Relaxed point defects in SrGa2SeS3 (Fddd)

Each is one defect in a periodic cell, named by the atoms that it adds and removes. Nearby atoms may have rearranged, and its site needn't be the most stable one. Unless it was free, the lattice is the bulk crystal's, which may come from another functional.

S in place of one Sr atom (Ga16S25Se8Sr7, charge -4), loosely relaxed in r2SCAN:
56
Lattice="0 -10.4032 -6.1901 0 10.4032 -6.1901 10.6439 0 -6.1901" pbc="T T T"
S 7.383 -0.226 -15.647
S 10.61 1.608 -15.593
S 10.628 -1.989 -15.412
Ga 10.511 -6.346 -14.479
Sr 7.997 -2.551 -13.904
Ga 10.632 1.126 -13.425
S 10.617 3.219 -12.434
Se 7.09 5.225 -12.407
S 10.274 -6.709 -12.267
S 7.006 -5.225 -12.278
S 5.376 -2.03 -12.274
S 8.982 -0.016 -12.288
S 5.6 1.442 -12.258
S 10.64 -3.154 -12.225
Se 2.003 -0.546 -12.046
Ga 5.274 -4.098 -11.31
Ga 10.63 -4.974 -10.877
Sr 7.935 2.64 -10.874
Ga 5.228 -0.268 -10.825
Sr 7.901 -7.941 -10.701
Ga 0.068 -0.274 -10.698
Ga 5.307 5.396 -10.732
Ga 10.604 6.401 -10.307
S 5.405 3.553 -9.382
S 1.62 -5.163 -9.255
Se 7.122 -0.019 -9.271
S 10.254 2.047 -9.309
Se 1.785 5.115 -9.31
S 8.837 5.314 -9.347
S 5.411 7.119 -9.287
S 5.289 -7.225 -9.16
Se 8.807 -5.153 -9.242
Se 3.521 0.036 -9.176
S 5.252 -3.601 -9.109
Ga 4.333 -8.936 -7.894
Ga 5.225 -5.457 -7.753
Sr 2.775 7.695 -7.795
S 2.261 -8.149 -7.672
Sr 2.631 -2.595 -7.686
Sr 8.1 -2.482 -7.65
Ga 0.012 4.932 -7.704
Ga 5.339 0.233 -7.634
Ga 5.346 4.027 -7.198
S 5.403 -1.646 -6.304
Se 9.173 0.177 -6.296
S 0.021 6.79 -6.341
S 1.754 0.058 -6.188
S 5.31 1.962 -6.168
S 3.581 5.134 -6.169
Se 3.492 -5.2 -6.104
Ga 0.091 -1.067 -5.052
Sr 2.503 2.59 -4.444
Ga 5.587 -1.166 -4.069
S 3.744 -0.17 -3.188
S 0.254 -1.404 -2.851
Ga 0.597 0.561 -1.491

S in place of one Sr atom (Ga16S25Se8Sr7, charge +1, atomic moments summing to 0.7 μB), loosely relaxed in r2SCAN:
56
Lattice="0 -10.4032 -6.1901 0 10.4032 -6.1901 10.6439 0 -6.1901" pbc="T T T"
Ga 10.603 -0.268 -16.948
S 10.56 1.614 -15.613
S 10.567 -2.002 -15.529
S 7.013 -0.034 -15.432
Ga 10.503 -6.114 -14.397
Ga 5.284 1.12 -14.401
Sr 7.849 -2.767 -14.069
S 7.016 -5.227 -12.39
S 10.457 -3.134 -12.358
S 5.386 -1.998 -12.351
Se 1.755 0.034 -12.38
Se 7.141 5.041 -12.379
S 10.53 -6.784 -12.272
S 5.309 1.64 -12.228
S 9.059 0.388 -11.962
Ga 5.332 -4.074 -11.331
Ga 5.261 -0.222 -10.979
Ga 10.544 -4.896 -10.91
Sr 7.839 -7.806 -10.802
Sr 2.673 2.651 -10.827
Ga 5.354 5.365 -10.81
S 8.85 1.782 -10.441
Ga 10.596 6.326 -10.381
S 5.285 3.548 -9.432
S 8.852 5.202 -9.397
Se 1.787 5.323 -9.416
S 5.293 7.147 -9.388
Se 8.83 -5.252 -9.25
S 1.649 -5.236 -9.288
Se 7.01 -0.181 -9.261
Se 3.486 -0.035 -9.32
S 10.589 1.915 -9.283
S 5.285 -7.206 -9.229
S 5.278 -3.608 -9.13
Ga 5.344 -5.483 -7.766
Sr 2.588 -2.661 -7.79
Ga 10.567 0.126 -7.729
Ga 5.215 0.261 -7.654
Ga 0.079 5 -7.737
Sr 2.774 7.803 -7.724
Sr 7.908 -2.743 -7.609
Ga 5.273 4.093 -7.279
Ga 0.186 1.33 -7.219
S 0.05 6.854 -6.372
S 5.241 -1.61 -6.336
S 5.283 1.999 -6.254
S 0.343 3.331 -6.262
Se 3.504 -5.199 -6.212
S 1.739 -0.031 -6.22
Se 8.769 -0.022 -6.17
S 3.594 5.234 -6.18
Ga 0.135 -1.166 -5.073
Sr 2.805 2.649 -4.665
Ga 5.292 -1.147 -4.122
S 3.57 -0.001 -3.093
S 0.008 -1.679 -2.912

S in place of one Sr atom (Ga16S25Se8Sr7, charge +3, atomic moments summing to 0.7 μB), loosely relaxed in r2SCAN:
56
Lattice="0 -10.4032 -6.1901 0 10.4032 -6.1901 10.6439 0 -6.1901" pbc="T T T"
Ga 10.399 -0.189 -16.853
S 10.596 -1.966 -15.537
S 7.025 -0.071 -15.507
S 10.3 1.636 -15.536
Ga 5.321 1.15 -14.618
Sr 7.965 -2.577 -13.871
Ga 10.587 1.164 -13.36
S 5.392 1.812 -12.352
Se 7.216 5.197 -12.416
S 10.506 -6.746 -12.275
S 5.225 -1.891 -12.286
S 8.902 0.001 -12.293
Se 1.657 0.489 -12.264
Se 4.109 3.671 -12.297
S 7.095 -5.103 -12.248
S 1.498 2.619 -11.519
Ga 5.293 -4.019 -11.292
Sr 7.855 -7.798 -10.821
Sr 8.199 2.585 -10.784
Ga 5.155 -0.26 -10.737
Ga 5.704 5.246 -10.552
S 5.348 -7.206 -9.44
Se 1.897 5.071 -9.377
S 5.338 7.118 -9.402
S 1.824 -5.15 -9.262
Se 7.056 0.005 -9.308
Se 3.397 0.25 -9.27
S 9.003 5.25 -9.315
Se 8.878 -5.187 -9.227
S 5.721 3.472 -9.249
S 5.215 -3.647 -9.035
Ga 0.094 -6.303 -8.408
Ga 5.538 -5.6 -7.924
Sr 2.784 7.683 -7.857
Sr 7.965 -2.566 -7.757
Sr 2.568 -2.418 -7.835
Ga 10.512 0.326 -7.846
Ga 5.247 0.299 -7.688
Ga 0.116 4.944 -7.691
Ga 5.456 4.072 -7.116
S 5.234 -1.625 -6.39
S 0.145 6.855 -6.371
S 1.696 0.037 -6.218
Se 8.763 0.044 -6.235
S 5.327 1.962 -6.183
S 0.072 3.256 -6.216
S 3.672 5.216 -6.233
S 0.04 -3.189 -6.118
Ga 0.027 -1.087 -5.117
Sr 2.701 2.609 -4.757
Ga 0.039 -4.729 -4.517
Ga 5.295 -1.167 -4.194
Ga 0.088 6.37 -4.173
S 3.587 -0.033 -3.096
S 0.126 2.007 -3.093
S 0.097 -1.572 -2.891

S in place of one Sr atom (Ga16S25Se8Sr7, charge -1, atomic moments summing to 0.7 μB), relaxed in r2SCAN:
56
Lattice="0 -10.4032 -6.1901 0 10.4032 -6.1901 10.6439 0 -6.1901" pbc="T T T"
Ga 10.621 -0.282 -16.965
S 10.608 -2.027 -15.559
S 10.585 1.576 -15.628
S 7.025 0.027 -15.505
Ga 10.625 -6.361 -14.467
Ga 5.292 1.166 -14.474
Sr 8.032 -2.608 -13.955
Ga 10.582 1.123 -13.391
S 7.027 -5.194 -12.399
S 5.393 -1.966 -12.366
S 8.912 -0.082 -12.393
Se 7.174 5.103 -12.396
S 10.626 -3.25 -12.335
Se 1.812 -0.079 -12.346
S 5.251 1.691 -12.297
S 10.596 -6.828 -12.244
Ga 10.627 -1.15 -11.368
Ga 5.34 -4.042 -11.339
Ga 5.251 -0.155 -11.041
Sr 7.915 -7.803 -10.878
Ga 10.629 -4.967 -10.897
Sr 2.607 2.608 -10.894
Ga 5.399 5.429 -10.822
Ga 10.626 6.272 -10.349
S 7.8 2.147 -9.419
S 5.19 3.611 -9.433
S 5.389 7.182 -9.373
S 5.282 -7.152 -9.282
Se 8.861 -5.252 -9.268
S 1.722 -5.212 -9.292
Se 3.513 -0.032 -9.334
Se 7.063 0.106 -9.313
Se 1.812 5.212 -9.332
S 8.93 5.198 -9.278
S 5.343 -3.548 -9.14
Ga 5.374 -5.445 -7.787
Sr 2.563 -2.634 -7.759
Sr 2.746 7.789 -7.781
Sr 8.054 -2.684 -7.652
Ga 0.054 4.863 -7.685
Ga 5.208 0.276 -7.648
Ga 5.288 4.112 -7.257
S 5.303 -1.608 -6.368
S 0.073 6.761 -6.366
S 5.262 2.017 -6.25
Se 3.543 -5.173 -6.205
S 1.709 -0.035 -6.23
Se 8.857 -0.001 -6.232
S 0.105 3.182 -6.24
S 3.602 5.253 -6.174
Sr 2.657 2.611 -4.682
Ga 5.333 -1.132 -4.15
S 3.6 -0.009 -3.137
S 0.027 -1.621 -2.955
S 0.212 1.962 -3.028
Ga 0.064 0.251 -1.611

S in place of one Sr atom (Ga16S25Se8Sr7, charge -3, atomic moments summing to 0.6 μB), relaxed in r2SCAN:
56
Lattice="0 -10.4032 -6.1901 0 10.4032 -6.1901 10.6439 0 -6.1901" pbc="T T T"
S 7.376 -0.209 -15.664
S 10.588 1.646 -15.593
Ga 10.505 -6.315 -14.444
Sr 8.001 -2.535 -13.924
Ga 10.635 1.149 -13.421
Se 7.09 5.211 -12.408
S 10.254 -6.723 -12.259
S 7.008 -5.228 -12.278
S 10.641 -3.168 -12.265
S 5.367 -2.028 -12.278
S 8.983 -0.006 -12.302
S 5.656 1.426 -12.275
Se 1.972 -0.452 -12.103
Ga 5.28 -4.096 -11.312
Ga 10.628 -4.968 -10.885
Sr 7.965 2.639 -10.87
Ga 5.277 -0.269 -10.824
Sr 7.845 -7.909 -10.686
Ga 0 -0.216 -10.684
Ga 5.31 5.39 -10.728
S 5.429 3.552 -9.384
S 8.868 5.311 -9.358
S 0.047 -1.98 -9.272
Se 7.143 -0.005 -9.251
S 10.385 2.071 -9.346
Se 1.795 5.126 -9.33
S 5.418 7.134 -9.302
S 1.657 -5.198 -9.208
Se 8.823 -5.153 -9.236
Se 3.533 0.036 -9.214
S 5.182 -7.226 -9.138
S 5.264 -3.603 -9.109
Ga 4.348 -8.976 -7.874
Sr 2.807 7.691 -7.831
Ga 5.21 -5.443 -7.737
Sr 2.661 -2.582 -7.675
Sr 8.06 -2.517 -7.658
Ga 0.041 4.957 -7.707
Ga 5.327 0.241 -7.643
S 2.254 -8.368 -7.226
Ga 5.344 4.034 -7.204
S 5.377 -1.638 -6.311
Se 9.103 0.161 -6.293
S 0.074 6.82 -6.331
S 1.754 0.06 -6.2
S 5.283 1.967 -6.173
S 0.003 3.243 -6.243
S 3.582 5.145 -6.174
Se 3.485 -5.194 -6.093
Ga 0.085 -1.085 -5.097
Sr 2.548 2.587 -4.496
Ga 5.575 -1.149 -4.084
Ga 0.01 6.376 -4.119
S 3.714 -0.151 -3.196
S 0.225 -1.455 -2.886
Ga 0.401 0.494 -1.588

S in place of one Sr atom (Ga16S25Se8Sr7, charge -5, atomic moments summing to 0.6 μB), relaxed in r2SCAN:
56
Lattice="0 -10.4032 -6.1901 0 10.4032 -6.1901 10.6439 0 -6.1901" pbc="T T T"
S 7.366 -0.22 -15.621
S 10.603 1.606 -15.598
S 10.615 -1.985 -15.42
Ga 10.545 -6.371 -14.488
Sr 8.002 -2.56 -13.905
Ga 10.632 1.128 -13.427
S 10.627 3.216 -12.431
Se 7.116 5.24 -12.406
S 10.267 -6.707 -12.27
S 7.013 -5.221 -12.264
S 5.378 -2.027 -12.276
S 8.975 -0.013 -12.303
S 5.598 1.446 -12.258
Se 2.022 -0.544 -12.032
Ga 5.28 -4.088 -11.296
Ga 10.628 -4.977 -10.863
Sr 7.936 2.649 -10.866
Ga 5.231 -0.268 -10.822
Sr 7.907 -7.942 -10.706
Ga 0.054 -0.275 -10.723
Ga 5.315 5.399 -10.733
Ga 10.604 6.403 -10.31
S 5.411 3.56 -9.36
S 1.636 -5.15 -9.281
Se 7.129 -0.029 -9.276
S 10.266 2.03 -9.345
Se 1.813 5.131 -9.301
S 8.853 5.299 -9.338
S 5.41 7.125 -9.274
S 5.305 -7.236 -9.167
Se 8.788 -5.156 -9.225
Se 3.513 0.008 -9.182
S 5.258 -3.598 -9.096
Ga 4.325 -8.925 -7.896
Sr 2.765 7.705 -7.783
S 2.272 -8.098 -7.678
Ga 5.231 -5.468 -7.739
Sr 2.621 -2.608 -7.704
Sr 8.092 -2.489 -7.667
Ga 0.018 4.931 -7.712
Ga 5.335 0.226 -7.63
Ga 5.341 4.032 -7.174
S 5.399 -1.658 -6.292
Se 9.133 0.17 -6.304
S 0.015 6.793 -6.341
S 1.748 0.047 -6.191
S 5.306 1.959 -6.151
S 3.578 5.16 -6.15
Se 3.482 -5.172 -6.096
S 0 -3.171 -6.064
Ga 0.075 -1.09 -5.072
Sr 2.513 2.593 -4.451
Ga 5.579 -1.167 -4.059
S 3.728 -0.172 -3.188
S 0.231 -1.421 -2.876
Ga 0.602 0.564 -1.495

S in place of one Ga atom (Ga15S25Se8Sr8, charge +3), loosely relaxed in r2SCAN:
56
Lattice="0 -10.4032 -6.1901 0 10.4032 -6.1901 10.6439 0 -6.1901" pbc="T T T"
S 10.558 -0.325 -16.811
S 7.073 0.012 -15.527
Ga 5.378 1.15 -14.451
Sr 7.944 -2.598 -13.902
S 6.999 -5.177 -12.394
S 10.622 -3.204 -12.404
S 5.326 -2.059 -12.351
Se 7.155 5.158 -12.39
S 8.928 -0.026 -12.307
S 10.611 -6.84 -12.235
Se 1.613 -0.057 -12.228
S 5.368 1.594 -12.204
Ga 5.264 -4.153 -11.294
Ga 4.886 -0.303 -11.165
Ga 10.62 -4.943 -10.954
Sr 7.804 -7.741 -10.914
Sr 2.731 2.694 -10.828
Sr 8.121 2.653 -10.811
Ga 5.375 5.461 -10.774
S 0.033 1.4 -9.464
S 0.161 -1.895 -9.364
S 5.387 3.585 -9.444
Se 1.793 5.219 -9.358
Se 8.834 -5.245 -9.337
S 1.737 -5.131 -9.266
S 8.965 5.264 -9.286
S 5.379 7.175 -9.315
S 5.292 -7.18 -9.218
Se 3.576 0.011 -9.25
S 5.289 -3.588 -9.121
Se 7.349 0.252 -8.785
Ga 0.034 -6.289 -8.217
Ga 5.333 -5.463 -7.774
Sr 7.944 -2.712 -7.787
Ga 0.003 4.944 -7.768
Sr 2.748 7.704 -7.796
Sr 2.716 -2.624 -7.625
Ga 5.273 0.296 -7.541
Ga 5.281 4.098 -7.26
Ga 0.021 1.038 -7.118
Se 8.551 0.182 -6.735
S 0.058 3.183 -6.359
S 0.022 6.817 -6.387
S 5.289 -1.6 -6.291
Se 3.551 -5.192 -6.165
S 1.77 -0.026 -6.156
S 5.196 2.046 -6.182
S 3.553 5.191 -6.199
Ga 0.036 -1.179 -5.144
Sr 2.684 2.63 -4.621
Ga 0.034 6.187 -4.257
Ga 5.306 -1.143 -4.076
S 0.133 2.047 -3.084
S 3.603 0 -2.953
S 0.076 -1.646 -2.942
Ga 0.011 0.274 -1.745

S in place of one Ga atom (Ga15S25Se8Sr8, charge +1), loosely relaxed in r2SCAN:
56
Lattice="0 -10.4032 -6.1901 0 10.4032 -6.1901 10.6439 0 -6.1901" pbc="T T T"
S 10.628 -0.429 -16.91
S 10.6 1.304 -15.732
S 7.049 0.015 -15.485
S 10.593 -1.997 -15.366
Ga 5.332 1.134 -14.425
Sr 7.894 -2.617 -13.863
Ga 10.643 0.999 -13.395
Se 1.891 0.125 -12.529
S 7.013 -5.199 -12.364
Se 7.147 5.201 -12.389
S 10.603 -3.218 -12.347
S 5.331 -1.992 -12.304
S 8.913 -0.037 -12.344
S 10.606 -6.825 -12.215
S 5.385 1.603 -12.216
Ga 5.294 -4.081 -11.315
Sr 7.826 -7.775 -10.876
Ga 10.629 -4.949 -10.905
Ga 5.332 -0.262 -10.87
Sr 2.739 2.626 -10.869
Sr 8.064 2.617 -10.841
Ga 5.357 5.482 -10.774
Ga 10.64 6.308 -10.321
S 5.378 3.611 -9.44
S 1.715 -5.166 -9.258
Se 8.838 -5.222 -9.286
Se 3.502 -0.007 -9.296
Se 1.808 5.218 -9.32
S 8.925 5.231 -9.27
S 5.355 7.21 -9.331
S 5.267 -7.187 -9.222
Se 7.126 0.045 -9.244
S 5.292 -3.596 -9.115
Ga 0.001 -6.315 -8.22
Ga 5.325 -5.466 -7.776
Sr 7.968 -2.595 -7.755
Sr 2.671 -2.611 -7.68
Ga 5.289 0.284 -7.68
Ga 0.018 4.965 -7.719
Sr 2.749 7.807 -7.747
Ga 5.295 4.091 -7.241
Se 8.775 0.137 -6.36
S 0.042 3.143 -6.39
S 5.307 -1.584 -6.341
S 0.037 6.823 -6.321
Se 3.535 -5.18 -6.163
S 1.731 -0.04 -6.173
S 5.241 2.009 -6.24
S 3.579 5.213 -6.196
Ga 0.002 -1.169 -5.123
Sr 2.657 2.623 -4.646
Ga 5.328 -1.113 -4.136
S 3.606 0.013 -3.077
S 0.042 2.039 -3.089
S 0.037 -1.615 -2.925
Ga 0.023 0.303 -1.665

S in place of one Ga atom (Ga15S25Se8Sr8, charge +2, atomic moments summing to 0.7 μB), relaxed in r2SCAN:
56
Lattice="0 -10.4032 -6.1901 0 10.4032 -6.1901 10.6439 0 -6.1901" pbc="T T T"
S 10.561 -0.392 -16.684
S 10.585 1.385 -15.611
S 7.08 0.016 -15.52
S 10.603 -1.957 -15.362
Ga 5.358 1.158 -14.495
Sr 7.914 -2.604 -13.873
Ga 10.629 1.056 -13.305
S 6.983 -5.184 -12.375
S 10.607 -3.223 -12.363
S 5.315 -2.063 -12.359
Se 1.951 0.047 -12.45
Se 7.14 5.142 -12.404
S 8.911 -0.028 -12.274
S 5.372 1.603 -12.253
S 10.601 -6.835 -12.217
Ga 5.238 -4.147 -11.299
Ga 4.606 -0.274 -11.334
Sr 7.832 -7.775 -10.901
Ga 10.622 -4.95 -10.914
Sr 8.108 2.635 -10.802
Sr 2.677 2.679 -10.848
Ga 5.366 5.454 -10.783
S 5.372 3.579 -9.453
S 5.392 7.184 -9.352
S 5.285 -7.161 -9.256
Se 8.837 -5.255 -9.297
S 1.729 -5.135 -9.255
Se 1.793 5.209 -9.32
S 8.947 5.226 -9.26
Se 3.57 0.034 -9.245
S 5.279 -3.58 -9.126
Se 7.461 0.253 -8.754
Ga 0.036 -6.31 -8.213
Ga 5.311 -5.459 -7.789
Sr 7.974 -2.699 -7.766
Sr 2.77 7.753 -7.815
Sr 2.672 -2.611 -7.652
Ga 0.009 4.963 -7.712
Ga 5.343 0.289 -7.605
Ga 5.28 4.086 -7.261
Se 8.684 0.159 -6.685
S 5.32 -1.612 -6.344
S 0.039 3.194 -6.315
S 0.032 6.841 -6.332
Se 3.535 -5.183 -6.168
S 1.743 -0.021 -6.163
S 5.215 2.025 -6.209
S 3.543 5.181 -6.215
Ga 0.028 -1.178 -5.133
Sr 2.677 2.631 -4.645
Ga 0.005 6.259 -4.173
Ga 5.353 -1.135 -4.137
S 3.636 0.001 -3.09
S 0.138 2.04 -3.088
S 0.095 -1.65 -2.937
Ga 0.171 0.271 -1.717

Se in place of one Sr atom (Ga16S24Se9Sr7, charge +2), loosely relaxed in r2SCAN:
56
Lattice="0 -10.4032 -6.1901 0 10.4032 -6.1901 10.6439 0 -6.1901" pbc="T T T"
Ga 10.525 -0.519 -17.096
S 10.63 1.476 -15.686
S 10.629 -2.078 -15.545
S 7.091 0.031 -15.543
Ga 5.389 1.175 -14.459
Sr 7.96 -2.615 -13.951
S 8.998 -0.037 -12.381
Se 7.117 5.23 -12.419
S 7.065 -5.113 -12.339
S 5.326 -1.937 -12.332
Se 1.784 0.131 -12.3
S 5.391 1.713 -12.29
S 10.573 -6.896 -12.202
Ga 5.305 -4.021 -11.314
Ga 5.316 -0.118 -11.014
Sr 7.793 -7.746 -10.889
Sr 8.004 2.642 -10.845
Ga 5.305 5.426 -10.804
Se 1.865 2.219 -10.556
Se 3.45 0.238 -9.39
S 5.424 3.62 -9.427
S 5.373 7.226 -9.419
S 5.314 -7.143 -9.263
S 1.77 -5.245 -9.261
Se 8.873 -5.236 -9.263
Se 7.041 0.021 -9.315
Se 1.839 4.756 -9.336
S 8.976 5.161 -9.272
S 5.238 -3.553 -9.116
Ga 0.058 -6.38 -8.265
Ga 5.259 -5.452 -7.771
Sr 7.911 -2.621 -7.796
Ga 10.612 0.287 -7.831
Sr 2.864 7.771 -7.79
Sr 2.614 -2.675 -7.687
Ga 5.31 0.405 -7.689
Ga 0.01 4.865 -7.676
Ga 5.375 4.179 -7.275
Ga 0.108 1.107 -7.081
S 5.224 -1.504 -6.414
S 0.143 6.765 -6.379
Se 8.792 -0.008 -6.253
Se 3.477 -5.295 -6.151
S 1.807 -0.039 -6.154
S 5.282 2.09 -6.25
S 0.058 3.184 -6.197
S 3.628 5.254 -6.226
S 0.022 -3.26 -6.087
Ga 0.066 -1.17 -5.112
Ga 0.007 -5.008 -4.681
Sr 2.74 2.624 -4.607
Ga 5.323 -1.08 -4.184
Ga 0.052 6.225 -4.173
S 3.645 0.027 -3.057
S 0.04 1.966 -3.085
S 0.116 -1.636 -2.892

Se in place of one Sr atom (Ga16S24Se9Sr7, charge +4), loosely relaxed in r2SCAN:
56
Lattice="0 -10.4032 -6.1901 0 10.4032 -6.1901 10.6439 0 -6.1901" pbc="T T T"
Ga 10.469 -0.404 -17.071
S 10.482 1.536 -15.674
S 10.555 -2.011 -15.564
S 7.029 -0.041 -15.555
Ga 5.336 1.163 -14.633
Sr 7.937 -2.587 -13.918
S 8.945 0.015 -12.38
S 5.401 1.834 -12.353
Se 7.102 5.227 -12.406
S 5.218 -1.836 -12.298
Se 1.751 0.208 -12.291
S 7.075 -5.024 -12.225
Se 3.927 3.546 -12.23
Ga 5.259 -3.954 -11.291
Sr 7.892 -7.752 -10.909
Ga 5.152 -0.108 -10.871
Sr 8.206 2.624 -10.76
Se 1.739 2.38 -10.724
Ga 5.55 5.249 -10.584
S 5.208 7.159 -9.477
S 5.369 -7.173 -9.42
Se 1.872 4.83 -9.399
Se 8.879 -5.191 -9.252
Se 6.993 0.04 -9.35
Se 3.374 0.431 -9.343
S 1.838 -5.166 -9.222
S 5.703 3.524 -9.227
S 9.03 5.193 -9.248
S 5.177 -3.589 -9.039
Ga 0.14 -6.344 -8.294
Ga 5.5 -5.546 -7.944
Sr 2.522 -2.419 -7.851
Sr 7.936 -2.55 -7.796
Ga 10.612 0.313 -7.835
Sr 2.766 7.795 -7.779
Ga 5.288 0.448 -7.682
Ga 0.035 4.92 -7.684
Ga 0.039 1.152 -7.144
Ga 5.439 4.177 -7.113
S 5.178 -1.51 -6.462
S 0.136 6.804 -6.367
Se 8.767 0.049 -6.293
S 1.75 0.027 -6.191
S 5.322 2.064 -6.165
S 0.079 3.231 -6.235
S 3.637 5.285 -6.234
S 0.069 -3.199 -6.122
S 0.003 -6.8 -5.988
Ga 0.037 -1.108 -5.128
Sr 2.702 2.664 -4.698
Ga 0.004 -4.867 -4.648
Ga 5.253 -1.114 -4.244
Ga 0.091 6.29 -4.149
S 3.582 0.023 -3.102
S 0.139 2.003 -3.077
S 0.081 -1.594 -2.912

Se in place of one Sr atom (Ga16S24Se9Sr7, charge -2), loosely relaxed in r2SCAN:
56
Lattice="0 -10.4032 -6.1901 0 10.4032 -6.1901 10.6439 0 -6.1901" pbc="T T T"
Ga 10.569 -0.162 -16.887
S 7.305 -0.218 -15.666
S 10.543 1.657 -15.572
Ga 10.583 -6.321 -14.383
Sr 7.963 -2.537 -13.948
Ga 4.465 1.571 -13.906
Ga 10.64 1.107 -13.404
Se 2.68 2.395 -12.509
Se 1.766 0.03 -12.404
S 6.073 1.278 -12.412
Se 7.096 5.202 -12.365
S 7.002 -5.217 -12.282
S 5.313 -2.022 -12.289
S 9.02 -0.063 -12.27
S 10.213 -6.773 -12.233
Ga 5.273 -4.083 -11.329
Ga 10.616 -4.999 -10.875
Ga 5.393 -0.228 -10.864
Sr 8.095 2.632 -10.765
Sr 7.794 -7.91 -10.659
Ga 5.295 5.369 -10.717
Se 3.544 0.062 -9.358
S 5.459 3.542 -9.399
S 0.083 -1.965 -9.342
Se 1.803 5.136 -9.335
S 8.922 5.266 -9.321
S 5.289 7.159 -9.336
S 5.201 -7.192 -9.153
S 1.692 -5.218 -9.222
Se 8.824 -5.203 -9.216
Se 7.169 -0.015 -9.197
S 5.269 -3.569 -9.117
Ga 5.301 -5.417 -7.785
Sr 2.647 -2.57 -7.753
Ga 10.594 0.255 -7.844
Sr 2.756 7.754 -7.799
Sr 7.96 -2.61 -7.673
Ga 5.267 0.236 -7.688
Ga 0.062 4.938 -7.702
Ga 5.346 4.05 -7.223
S 5.228 -1.595 -6.282
S 0.078 6.815 -6.331
Se 3.496 -5.316 -6.177
S 1.778 0.007 -6.217
Se 8.858 -0.004 -6.207
S 5.267 1.968 -6.218
S 0.039 3.213 -6.232
S 3.58 5.163 -6.203
S 0.028 -3.249 -6.136
Ga 0.105 -1.181 -5.147
Sr 2.648 2.591 -4.634
Ga 0.031 6.349 -4.126
Ga 5.442 -1.07 -4.044
S 0.017 2.013 -3.052
S 3.637 0.012 -3.025
S 0.081 -1.639 -2.936

Se in place of one Sr atom (Ga16S24Se9Sr7, charge -4), loosely relaxed in r2SCAN:
56
Lattice="0 -10.4032 -6.1901 0 10.4032 -6.1901 10.6439 0 -6.1901" pbc="T T T"
Ga 10.64 -0.227 -16.911
S 10.552 1.62 -15.569
S 10.552 -1.95 -15.471
S 7.131 -0.13 -15.546
Ga 5.457 1.124 -14.491
Sr 7.966 -2.676 -13.897
Ga 10.631 4.945 -13.818
Ga 10.62 1.154 -13.382
Se 6.791 5.02 -12.471
S 10.573 6.825 -12.491
S 10.267 -6.615 -12.281
S 6.968 -5.205 -12.287
S 10.581 -3.183 -12.262
Se 1.81 -0.068 -12.287
S 8.964 0.004 -12.269
S 5.748 1.467 -12.277
S 5.317 -2.069 -12.232
Ga 5.22 -4.153 -11.244
Sr 8.011 -7.871 -10.861
Ga 5.34 -0.254 -10.88
Sr 8.061 2.72 -10.697
Ga 5.242 5.464 -10.684
Ga 10.382 6.34 -10.262
S 8.589 5.4 -9.452
S 1.576 -5.068 -9.37
S 5.346 3.571 -9.403
S 5.679 -7.26 -9.323
Se 3.541 0.077 -9.316
Se 8.834 -5.21 -9.247
Se 7.161 -0.073 -9.249
Se 1.79 5.136 -9.188
S 5.351 7.174 -9.208
S 5.066 -3.8 -9.04
Ga 0.919 -6.68 -7.892
Sr 2.547 -2.496 -7.797
Ga 4.745 -5.743 -7.663
Ga 5.313 0.251 -7.707
Sr 2.69 7.762 -7.695
Sr 7.867 -2.739 -7.649
Se 3.049 -7.54 -7.457
Ga 5.319 4.049 -7.23
S 5.304 -1.608 -6.348
Se 8.861 -0.054 -6.205
S 1.744 0.051 -6.164
S 5.337 1.958 -6.238
S 0.013 3.218 -6.163
S 3.553 5.118 -6.179
Se 3.318 -4.579 -5.822
Ga 0.051 -1.119 -5.111
Ga 0.073 -4.948 -4.629
Sr 2.805 2.584 -4.422
Ga 5.365 -1.225 -4.122
S 3.704 -0.066 -3.071
S 0.006 1.994 -2.963
S 0.068 -1.622 -2.913
Ga 0.081 0.227 -1.552

Se in place of one Sr atom (Ga16S24Se9Sr7, charge +3, atomic moments summing to 0.7 μB), loosely relaxed in r2SCAN:
56
Lattice="0 -10.4032 -6.1901 0 10.4032 -6.1901 10.6439 0 -6.1901" pbc="T T T"
Ga 10.516 -0.534 -17.101
S 10.604 1.46 -15.68
S 7.09 0.036 -15.551
Ga 5.39 1.182 -14.477
Sr 7.971 -2.604 -13.945
S 9.006 -0.062 -12.376
Se 7.083 5.209 -12.422
S 7.052 -5.103 -12.336
S 5.311 -1.914 -12.342
Se 1.777 0.133 -12.301
S 5.427 1.731 -12.31
S 10.572 -6.895 -12.188
Ga 5.292 -3.994 -11.333
Ga 5.307 -0.098 -11.027
Sr 7.806 -7.755 -10.901
Sr 8.043 2.604 -10.865
Ga 5.341 5.485 -10.751
Se 1.816 2.2 -10.565
Se 3.448 0.291 -9.402
S 5.427 3.657 -9.416
S 5.363 7.267 -9.398
S 5.313 -7.144 -9.307
S -0.001 -2.077 -9.345
Se 7.024 0.032 -9.321
Se 1.837 4.733 -9.335
S 8.968 5.154 -9.275
S 1.768 -5.258 -9.22
Se 8.871 -5.247 -9.241
S 5.239 -3.532 -9.128
Ga 0.039 -6.402 -8.261
Ga 5.286 -5.445 -7.859
Sr 7.915 -2.601 -7.806
Ga 10.605 0.286 -7.829
Sr 2.836 7.785 -7.782
Sr 2.626 -2.648 -7.713
Ga 5.306 0.41 -7.686
Ga 0.015 4.858 -7.661
Ga 5.353 4.18 -7.236
Ga 0.11 1.092 -7.08
S 5.219 -1.504 -6.422
S 0.122 6.751 -6.359
Se 8.785 -0.014 -6.254
S 1.815 -0.047 -6.16
S 5.279 2.089 -6.242
S 0.059 3.172 -6.197
S 3.608 5.263 -6.215
Se 3.565 -5.437 -6.138
S 0.084 -3.279 -6.08
Ga 0.086 -1.18 -5.106
Ga 0.003 -5.008 -4.664
Sr 2.723 2.612 -4.611
Ga 5.313 -1.05 -4.199
Ga 0.061 6.227 -4.148
S 3.639 0.04 -3.056
S 0.036 1.957 -3.091
S 0.115 -1.638 -2.885
